Relaxed crystal structures

FeO(OH) (Pnma), relaxed in PBE:
{"group": "Pnma", "cell": {"a": 10.025, "b": 3.02, "c": 4.662}, "sites": [["Fe", "4c", 0.1504, 0.25, 0.0415], ["O", "4c", 0.2969, 0.25, 0.7894], ["O", "4c", 0.4485, 0.25, 0.3025], ["H", "4c", 0.4191, 0.25, 0.1005]]}

Fe2O3 (Cmc21), relaxed in PBE:
{"group": "Cmc2_1", "cell": {"a": 10.032, "b": 5.978, "c": 5.301}, "sites": [["Fe", "8b", 0.1728, 0.1491, 0.285], ["O", "8b", 0.2278, 0.1266, 0.6308], ["O", "4a", 0, 0.1896, 0.2477]]}

Fe2O3 (P3121), relaxed in PBE:
{"group": "P3_121", "cell": {"a": 5.339, "c": 8.794}, "sites": [["Fe", "6c", 0.4878, 0.3225, 0.2704], ["O", "6c", 0.6108, 0.2187, 0.0862], ["O", "3a", 0.1798, 0, "1/3"]]}

FeO(OH) (P212121), relaxed in PBE:
{"group": "P2_12_12_1", "cell": {"a": 5.476, "b": 5.026, "c": 8.12}, "sites": [["Fe", "4a", -0.0038, 0.6572, 0.629], ["O", "4a", 0.2667, 0.1114, 0.0258], ["O", "4a", 0.1082, 0.3348, 0.6888], ["H", "4a", 0.2917, 0.9273, 0.0703]]}

Fe2O3 (Pnma), relaxed in PBE:
{"group": "Pnma", "cell": {"a": 6.027, "b": 10.417, "c": 5.501}, "sites": [["Fe", "8d", 0.1559, 0.0853, 0.0965], ["O", "8d", 0.8593, 0.0297, 0.1785], ["O", "4c", 0.1842, 0.25, 0.0277]]}

FeO(OH) (I4/m), relaxed in PBE:
{"group": "I4/m", "cell": {"a": 10.547, "c": 3.017}, "sites": [["Fe", "8h", 0.3587, 0.1489, 0], ["O", "8h", 0.1594, 0.2085, 0], ["O", "8h", 0.5341, 0.1653, 0], ["H", "8h", 0.0861, 0.1531, 0]]}

Fe2O3 (Imm2), relaxed in PBE:
{"group": "Imm2", "cell": {"a": 9.925, "b": 3.171, "c": 5.071}, "sites": [["Fe", "4c", 0.1748, 0, 0], ["O", "4c", 0.2717, 0, 0.6869], ["O", "2a", 0, 0, 0.9416]]}

FeO(OH) (Cmc21), relaxed in PBE:
{"group": "Cmc2_1", "cell": {"a": 3.142, "b": 12.717, "c": 3.765}, "sites": [["Fe", "4a", 0, 0.6739, 0.25], ["O", "4a", 0, 0.2908, 0.2503], ["O", "4a", 0, 0.0737, 0.2465], ["H", "4a", 0, 0.0213, 0.4471]]}

Fe2O3 (I-4m2), relaxed in PBE:
{"group": "I-4m2", "cell": {"a": 3.233, "c": 13.27}, "sites": [["Fe", "4f", 0, 0.5, 0.0892], ["O", "2a", 0, 0, 0], ["O", "4e", 0, 0, 0.356]]}

Fe2O3 (Cc), relaxed in PBE:
{"group": "Cc", "cell": {"a": 10.246, "b": 5.766, "c": 5.987, "beta": 121.5}, "sites": [["Fe", "4a", 0, 0.0648, 0], ["Fe", "4a", 0.3347, 0.0806, 0.0131], ["O", "4a", 0.1308, -0.0014, 0.367], ["O", "4a", 0.4168, 0.1423, 0.3824], ["O", "4a", 0.8561, 0.1518, 0.3864]]}
